Relaxed structures from a DFT study of Hf on W's site in free-standing monolayer 2H-WSe2

They can include metastable forms and reference structures, such as a clean host or a free molecule. Learned potentials proposed many of the starting structures, and made any amorphous part.

A slab (HfSe72W35, charge -2), relaxed in HSE06:
108
Lattice="19.7233 0 0 -9.8616 17.0809 0 0 0 19" pbc="T T F"
Se 6.577 1.897 7.842
Se 9.862 1.897 7.84
Se 13.147 1.897 7.84
Se 16.438 1.898 7.848
Se 0.001 1.987 7.8
Se 4.93 4.747 7.842
Se 8.218 4.745 7.841
Se 11.505 4.745 7.84
Se 14.793 4.748 7.841
Se -1.65 4.771 7.836
Se 1.65 4.77 7.837
Se -3.287 7.601 7.837
Se 0 7.601 7.838
Se 3.286 7.599 7.838
Se 6.573 7.592 7.841
Se 9.861 7.592 7.84
Se 13.15 7.593 7.84
Se -4.923 10.434 7.836
Se -1.641 10.439 7.837
Se 1.641 10.439 7.837
Se 4.922 10.433 7.836
Se 8.215 10.437 7.841
Se 11.507 10.437 7.841
Se -6.555 13.267 7.835
Se -3.278 13.28 7.837
Se 0 13.281 7.836
Se 3.278 13.279 7.837
Se 6.555 13.266 7.834
Se 9.862 13.287 7.849
Se -8.139 16.088 7.8
Se -4.904 16.125 7.836
Se -1.636 16.127 7.836
Se 1.636 16.127 7.835
Se 4.906 16.124 7.834
Se 8.143 16.088 7.799
Se 3.286 1.897 7.851
Hf 0.001 0 9.5
W 4.934 2.849 9.501
W 8.221 2.847 9.5
W 11.503 2.847 9.499
W 14.789 2.849 9.499
W -1.66 2.891 9.5
W 1.66 2.891 9.501
W -3.289 5.713 9.5
W 0 5.712 9.501
W 3.289 5.712 9.501
W 6.575 5.695 9.501
W 9.862 5.694 9.5
W 13.148 5.696 9.499
W -4.928 8.543 9.499
W -1.643 8.548 9.5
W 1.643 8.548 9.5
W 4.927 8.542 9.5
W 8.216 8.539 9.5
W 11.506 8.539 9.499
W -6.559 11.376 9.499
W -3.28 11.383 9.499
W 0 11.387 9.499
W 3.28 11.383 9.499
W 6.558 11.376 9.499
W 9.861 11.384 9.499
W -8.187 14.198 9.5
W -4.914 14.225 9.5
W -1.636 14.229 9.499
W 1.637 14.229 9.498
W 4.915 14.225 9.498
W 8.188 14.197 9.499
W -6.526 17.072 9.501
W -3.269 17.073 9.5
W 0 17.077 9.499
W 3.27 17.073 9.498
W 6.528 17.073 9.498
Se 16.437 1.896 11.149
Se 3.286 1.897 11.152
Se 6.578 1.896 11.159
Se 9.863 1.896 11.159
Se 13.147 1.896 11.157
Se -0.001 1.986 11.201
Se 4.931 4.747 11.16
Se 8.218 4.745 11.159
Se 11.506 4.745 11.158
Se 14.792 4.747 11.158
Se -1.651 4.77 11.164
Se 1.649 4.77 11.166
Se -3.287 7.601 11.162
Se 0 7.602 11.162
Se 3.286 7.6 11.163
Se 6.573 7.592 11.16
Se 9.862 7.592 11.159
Se 13.15 7.593 11.159
Se -4.923 10.434 11.162
Se -1.64 10.44 11.162
Se 1.641 10.44 11.162
Se 4.922 10.434 11.162
Se 8.215 10.437 11.158
Se 11.507 10.438 11.158
Se -6.555 13.266 11.164
Se -3.278 13.279 11.161
Se 0.001 13.281 11.161
Se 3.278 13.28 11.16
Se 6.555 13.267 11.163
Se 9.861 13.287 11.15
Se -8.14 16.087 11.201
Se -4.904 16.124 11.165
Se -1.635 16.126 11.162
Se 1.637 16.127 11.161
Se 4.905 16.125 11.163
Se 8.141 16.087 11.199

A slab (HfSe72W35, charge +1, net moment 3 μB), relaxed in rev-vdW-DF2:
108
Lattice="19.8263 0 0 -9.9132 17.1701 0 0 0 19" pbc="T T F"
Se 3.302 1.906 7.829
Se 6.615 1.91 7.816
Se 9.914 1.91 7.812
Se 13.212 1.91 7.817
Se 16.525 1.906 7.83
Se 0.001 2.014 7.802
Se -1.665 4.818 7.805
Se 1.665 4.819 7.804
Se 4.962 4.773 7.816
Se 8.263 4.77 7.816
Se 11.564 4.77 7.816
Se 14.865 4.773 7.817
Se -3.308 7.643 7.813
Se 0 7.647 7.816
Se 3.309 7.643 7.813
Se 6.611 7.63 7.812
Se 9.913 7.629 7.816
Se 13.216 7.63 7.812
Se -4.947 10.483 7.813
Se -1.648 10.495 7.811
Se 1.649 10.495 7.812
Se 4.948 10.483 7.814
Se 8.26 10.487 7.817
Se 11.566 10.487 7.817
Se -6.572 13.319 7.805
Se -3.29 13.346 7.816
Se 3.291 13.347 7.817
Se 6.573 13.319 7.806
Se 0.001 13.351 7.812
Se 9.914 13.358 7.829
Se -8.168 16.162 7.803
Se -4.906 16.202 7.804
Se -1.639 16.213 7.813
Se 1.641 16.214 7.814
Se 4.908 16.203 7.806
Se 8.169 16.163 7.804
Hf 0.001 -0.001 9.5
W 9.914 0.004 9.499
W 13.197 -0.001 9.5
W -1.67 2.941 9.499
W 1.671 2.941 9.499
W 4.959 2.863 9.498
W 8.266 2.862 9.498
W 11.561 2.862 9.499
W 14.868 2.863 9.5
W -3.313 5.742 9.499
W 0.001 5.742 9.498
W 3.314 5.742 9.498
W 6.612 5.728 9.498
W 9.914 5.723 9.498
W 13.215 5.728 9.499
W -1.654 8.595 9.498
W 1.655 8.595 9.498
W 4.96 8.583 9.499
W 8.259 8.581 9.499
W 11.568 8.581 9.499
W 14.867 8.583 9.499
W -6.596 11.43 9.499
W -3.296 11.439 9.498
W 0.001 11.447 9.499
W 3.297 11.439 9.499
W 6.597 11.429 9.5
W 9.913 11.444 9.5
W -8.201 14.253 9.5
W -4.94 14.299 9.499
W -1.641 14.305 9.499
W 1.643 14.305 9.5
W 4.941 14.299 9.501
W 8.203 14.253 9.501
W -6.53 17.146 9.499
W 6.532 17.147 9.501
W -3.283 17.168 9.498
Se 3.302 1.906 11.168
Se 6.615 1.91 11.18
Se 9.913 1.91 11.185
Se 13.212 1.911 11.182
Se 16.525 1.907 11.17
Se 0.001 2.015 11.196
Se -1.664 4.819 11.193
Se 1.665 4.819 11.193
Se 4.962 4.773 11.18
Se 8.263 4.77 11.181
Se 11.564 4.771 11.181
Se 14.865 4.774 11.181
Se -3.308 7.643 11.184
Se 0.001 7.647 11.181
Se 3.309 7.643 11.184
Se 6.611 7.63 11.185
Se 9.914 7.629 11.181
Se 13.216 7.63 11.185
Se -4.947 10.483 11.184
Se -1.648 10.495 11.186
Se 1.649 10.494 11.186
Se 4.948 10.483 11.184
Se 8.26 10.486 11.182
Se 11.567 10.486 11.181
Se -6.571 13.319 11.194
Se -3.289 13.346 11.181
Se 3.29 13.346 11.183
Se 6.573 13.319 11.194
Se 0.001 13.35 11.186
Se 9.914 13.357 11.171
Se -8.167 16.162 11.196
Se -4.906 16.202 11.193
Se -1.639 16.213 11.184
Se 1.64 16.214 11.185
Se 4.908 16.203 11.195
Se 8.17 16.163 11.198

A slab (HfSe72W35, net moment 2 μB), relaxed in rev-vdW-DF2:
108
Lattice="19.8263 0 0 -9.9132 17.1701 0 0 0 19" pbc="T T F"
Se 3.297 1.901 7.836
Se 6.613 1.909 7.818
Se 9.914 1.908 7.815
Se 13.214 1.909 7.819
Se 16.529 1.901 7.837
Se 0 2.001 7.814
Se -1.662 4.818 7.804
Se 1.662 4.819 7.803
Se 4.959 4.772 7.818
Se 8.262 4.77 7.819
Se 11.565 4.77 7.82
Se 14.868 4.772 7.819
Se -3.308 7.644 7.817
Se 0 7.648 7.818
Se 3.308 7.644 7.816
Se 6.61 7.631 7.817
Se 9.913 7.628 7.816
Se 13.217 7.631 7.818
Se -4.948 10.487 7.812
Se -1.65 10.496 7.816
Se 1.65 10.497 7.815
Se 4.948 10.487 7.812
Se 8.258 10.486 7.82
Se 11.569 10.486 7.82
Se -6.593 13.331 7.821
Se -3.294 13.346 7.817
Se 3.295 13.347 7.818
Se 6.593 13.331 7.822
Se 9.913 13.341 7.816
Se 0 13.351 7.814
Se -8.174 16.17 7.785
Se -4.912 16.201 7.803
Se -1.642 16.213 7.818
Se 1.643 16.213 7.818
Se 4.913 16.201 7.805
Se 8.175 16.17 7.786
W 9.913 0.004 9.5
W -1.663 2.947 9.5
W 1.663 2.947 9.5
W 4.959 2.863 9.499
W 8.265 2.86 9.499
W 11.561 2.86 9.5
W 14.867 2.863 9.501
W -3.31 5.741 9.5
W 0 5.742 9.5
W 3.31 5.741 9.499
W 6.608 5.726 9.499
W 9.913 5.724 9.5
W 13.219 5.726 9.5
W -4.957 8.589 9.5
W -1.654 8.595 9.5
W 1.654 8.595 9.5
W 4.958 8.589 9.5
W 8.262 8.579 9.5
W 11.564 8.579 9.5
W -6.592 11.427 9.5
W -3.301 11.44 9.5
W 0 11.448 9.5
W 3.301 11.44 9.5
W 6.592 11.427 9.5
W 9.913 11.439 9.5
W -4.939 14.303 9.5
W -1.644 14.303 9.5
W 1.644 14.303 9.501
W 4.939 14.303 9.501
W 8.252 14.27 9.501
W 11.574 14.269 9.5
W -6.535 17.136 9.499
W 6.536 17.136 9.501
Hf 9.914 17.12 9.5
W -3.29 17.168 9.499
W 3.29 17.168 9.501
Se 3.298 1.901 11.162
Se 6.612 1.909 11.18
Se 9.913 1.909 11.185
Se 13.214 1.909 11.182
Se 16.529 1.901 11.164
Se 0.001 2.001 11.186
Se -1.662 4.819 11.197
Se 1.663 4.819 11.196
Se 4.959 4.772 11.181
Se 8.261 4.77 11.179
Se 11.565 4.77 11.18
Se 14.868 4.772 11.182
Se -3.307 7.644 11.184
Se 0 7.648 11.182
Se 3.308 7.644 11.183
Se 6.61 7.631 11.182
Se 9.913 7.628 11.183
Se 13.217 7.631 11.183
Se -4.948 10.487 11.188
Se -1.65 10.496 11.185
Se 1.65 10.496 11.185
Se 4.949 10.486 11.188
Se 8.258 10.485 11.18
Se 11.568 10.486 11.18
Se -6.593 13.331 11.179
Se -3.295 13.347 11.183
Se 3.295 13.346 11.183
Se 6.593 13.331 11.179
Se 9.914 13.341 11.184
Se 0 13.351 11.187
Se -8.174 16.17 11.215
Se -4.912 16.201 11.196
Se -1.643 16.213 11.182
Se 1.642 16.213 11.182
Se 4.913 16.201 11.197
Se 8.175 16.17 11.215

A slab (HfSe72W35, charge -1, net moment 1 μB), relaxed in rev-vdW-DF2:
108
Lattice="19.8263 0 0 -9.9132 17.1701 0 0 0 19" pbc="T T F"
Se 3.311 1.91 7.82
Se 6.614 1.907 7.819
Se 9.914 1.907 7.817
Se 13.219 1.906 7.818
Se 16.541 1.897 7.847
Se -0.001 1.994 7.798
Se -1.658 4.816 7.799
Se 1.662 4.796 7.818
Se 4.958 4.773 7.821
Se 8.262 4.77 7.818
Se 11.567 4.768 7.821
Se 14.872 4.769 7.819
Se -3.305 7.642 7.819
Se 0.003 7.644 7.818
Se 3.306 7.641 7.813
Se 6.609 7.631 7.819
Se 9.914 7.63 7.818
Se 13.219 7.631 7.817
Se -4.95 10.49 7.815
Se -1.65 10.497 7.815
Se 1.649 10.495 7.816
Se 4.949 10.486 7.813
Se 8.259 10.49 7.821
Se 11.569 10.488 7.819
Se -6.596 13.338 7.819
Se 3.295 13.346 7.817
Se 6.591 13.333 7.818
Se 9.915 13.347 7.821
Se -3.298 13.351 7.816
Se -0.002 13.351 7.815
Se -8.187 16.173 7.764
Se -4.936 16.213 7.819
Se -1.647 16.212 7.815
Se 1.643 16.212 7.819
Se 4.913 16.197 7.799
Se 8.186 16.174 7.798
W 3.336 0.003 9.5
W 1.68 2.898 9.5
W 4.962 2.862 9.499
W 8.265 2.863 9.499
W 11.566 2.857 9.499
W 14.869 2.862 9.499
W -1.644 2.953 9.5
W -3.305 5.736 9.499
W -0.005 5.741 9.499
W 3.309 5.746 9.499
W 6.612 5.724 9.499
W 9.914 5.723 9.499
W 13.222 5.725 9.499
W -4.957 8.589 9.499
W -1.65 8.596 9.499
W 1.656 8.592 9.499
W 4.953 8.587 9.499
W 8.262 8.582 9.499
W 11.567 8.581 9.499
W -6.596 11.433 9.499
W -3.299 11.444 9.499
W -0.001 11.447 9.499
W 3.3 11.44 9.499
W 6.591 11.431 9.499
W 9.916 11.441 9.499
W -4.943 14.301 9.499
W -1.648 14.305 9.499
W 1.644 14.301 9.499
W 4.939 14.304 9.499
W 8.244 14.266 9.5
W 11.579 14.279 9.5
Hf -9.869 17.144 9.501
W 6.534 17.117 9.5
W -3.286 17.166 9.499
W -0.003 17.168 9.499
W 3.293 17.164 9.499
Se 3.312 1.91 11.179
Se 6.615 1.907 11.179
Se 9.914 1.906 11.181
Se 13.219 1.906 11.18
Se 16.54 1.897 11.152
Se -0.001 1.995 11.201
Se -1.658 4.817 11.2
Se 1.662 4.796 11.181
Se 4.958 4.773 11.178
Se 8.263 4.77 11.18
Se 11.567 4.768 11.177
Se 14.872 4.769 11.18
Se -3.305 7.642 11.179
Se 0.003 7.645 11.181
Se 3.306 7.642 11.185
Se 6.609 7.631 11.179
Se 9.914 7.63 11.18
Se 13.219 7.631 11.181
Se -4.949 10.49 11.183
Se -1.65 10.497 11.183
Se 1.649 10.495 11.182
Se 4.948 10.487 11.185
Se 8.259 10.49 11.178
Se 11.569 10.488 11.179
Se -6.595 13.338 11.179
Se 3.294 13.346 11.181
Se 6.591 13.333 11.181
Se 9.915 13.347 11.179
Se -3.298 13.351 11.182
Se -0.002 13.351 11.183
Se -8.185 16.173 11.236
Se -4.935 16.213 11.179
Se -1.646 16.211 11.183
Se 1.642 16.211 11.179
Se 4.913 16.197 11.2
Se 8.185 16.174 11.202

A slab (HfSe72W35, charge -2), relaxed in rev-vdW-DF2:
108
Lattice="19.8263 0 0 -9.9132 17.1701 0 0 0 19" pbc="T T F"
Se 3.301 1.905 7.83
Se 6.61 1.905 7.823
Se 9.914 1.906 7.822
Se 13.218 1.905 7.823
Se 16.526 1.905 7.831
Se 0.001 1.989 7.782
Se -1.657 4.795 7.815
Se 1.657 4.794 7.816
Se 4.955 4.771 7.822
Se 8.26 4.769 7.823
Se 11.566 4.769 7.823
Se 14.872 4.771 7.822
Se -3.303 7.64 7.818
Se 0 7.641 7.819
Se 3.303 7.64 7.818
Se 6.606 7.632 7.822
Se 9.913 7.632 7.822
Se 13.219 7.633 7.822
Se -4.949 10.49 7.818
Se -1.649 10.495 7.818
Se 1.649 10.495 7.819
Se 4.948 10.49 7.818
Se 8.258 10.494 7.823
Se 11.567 10.494 7.823
Se -6.59 13.338 7.816
Se -3.295 13.349 7.819
Se 3.296 13.35 7.82
Se 6.59 13.338 7.817
Se 0 13.351 7.818
Se 9.913 13.359 7.83
Se -8.19 16.176 7.783
Se -4.931 16.208 7.815
Se -1.645 16.211 7.818
Se 1.646 16.211 7.819
Se 4.932 16.208 7.816
Se 8.191 16.176 7.784
Hf 0.001 0.001 9.5
W -1.663 2.906 9.5
W 1.663 2.905 9.5
W 4.958 2.862 9.501
W 8.262 2.86 9.501
W 11.565 2.86 9.501
W 14.869 2.862 9.501
W -3.304 5.742 9.5
W 0 5.741 9.501
W 3.304 5.741 9.501
W 6.607 5.725 9.501
W 9.913 5.724 9.501
W 13.219 5.725 9.501
W -4.952 8.588 9.501
W -1.651 8.593 9.501
W 1.651 8.593 9.501
W 4.951 8.588 9.502
W 8.259 8.585 9.501
W 11.567 8.585 9.501
W -6.593 11.438 9.501
W -3.297 11.443 9.501
W 0 11.447 9.501
W 3.297 11.443 9.502
W 6.592 11.438 9.502
W 9.913 11.446 9.501
W -8.229 14.277 9.501
W -4.941 14.3 9.501
W -1.645 14.303 9.501
W 1.646 14.303 9.502
W 4.941 14.3 9.502
W 8.23 14.276 9.501
W -6.564 17.158 9.501
W -3.288 17.161 9.501
W 0 17.165 9.502
W 3.289 17.161 9.502
W 6.565 17.157 9.501
Se 3.3 1.905 11.171
Se 6.609 1.905 11.179
Se 9.913 1.906 11.181
Se 13.218 1.906 11.18
Se 16.527 1.905 11.17
Se 0 1.989 11.218
Se -1.657 4.794 11.186
Se 1.657 4.794 11.186
Se 4.954 4.77 11.18
Se 8.26 4.769 11.18
Se 11.567 4.769 11.18
Se 14.872 4.771 11.179
Se -3.303 7.64 11.183
Se 0 7.641 11.183
Se 3.302 7.639 11.184
Se 6.606 7.632 11.18
Se 9.913 7.633 11.18
Se 13.219 7.633 11.18
Se -4.949 10.49 11.184
Se -1.649 10.495 11.184
Se 1.649 10.494 11.184
Se 4.948 10.49 11.185
Se 8.258 10.494 11.18
Se 11.568 10.494 11.179
Se -6.59 13.338 11.185
Se -3.296 13.349 11.183
Se 3.296 13.349 11.184
Se 6.59 13.338 11.186
Se 0 13.351 11.184
Se 9.913 13.359 11.172
Se -8.19 16.176 11.217
Se -4.932 16.208 11.186
Se -1.645 16.211 11.184
Se 1.646 16.211 11.184
Se 4.933 16.208 11.187
Se 8.192 16.176 11.218
